Relaxed structures from a DFT study of a free-standing 1.81 nm thick (110) film of MoSi2 (I4/mmm); 8 atomic layers

They can include metastable forms, forms that only their symmetry keeps from distorting, and reference structures, such as a clean host or a free molecule. Many lattices were held, and may come from another functional.

A film (8 Mo and 16 Si atoms), relaxed in PBEsol:
24
Lattice="4.5187 0 0 2.2478 3.9199 0 0 0 30.9" pbc="T T F"
Si 1.098 0.636 7.562
Mo 3.383 1.96 7.649
Si 5.668 3.284 7.562
Mo 0 0 9.84
Si 2.272 1.316 9.792
Si 4.495 2.604 9.792
Si 1.12 0.649 12.065
Mo 3.383 1.96 12.075
Si 5.646 3.271 12.065
Mo 0 0 14.326
Si 2.266 1.313 14.321
Si 4.5 2.607 14.321
Si 1.117 0.647 16.579
Mo 3.383 1.96 16.574
Si 5.649 3.273 16.579
Mo 0 0 18.825
Si 2.263 1.311 18.835
Si 4.503 2.609 18.835
Si 1.112 0.644 21.108
Mo 3.383 1.96 21.06
Si 5.655 3.276 21.108
Mo 0 0 23.251
Si 2.285 1.324 23.338
Si 4.481 2.596 23.338

A film (8 Mo and 16 Si atoms), relaxed in r2SCAN:
24
Lattice="4.5187 0 0 2.2478 3.9199 0 0 0 30.9" pbc="T T F"
Si 1.101 0.638 7.536
Si 5.665 3.282 7.536
Mo 3.383 1.96 7.612
Mo 0 0 9.808
Si 2.272 1.316 9.767
Si 4.494 2.604 9.767
Si 1.12 0.649 12.051
Mo 3.383 1.96 12.057
Si 5.647 3.271 12.051
Mo 0 0 14.319
Si 2.266 1.313 14.316
Si 4.5 2.607 14.316
Si 1.117 0.647 16.584
Mo 3.383 1.96 16.581
Si 5.649 3.273 16.584
Mo 0 0 18.843
Si 2.264 1.311 18.849
Si 4.503 2.609 18.849
Si 1.111 0.644 21.133
Mo 3.383 1.96 21.092
Si 5.655 3.276 21.133
Mo 0 0 23.288
Si 2.282 1.322 23.364
Si 4.484 2.598 23.364
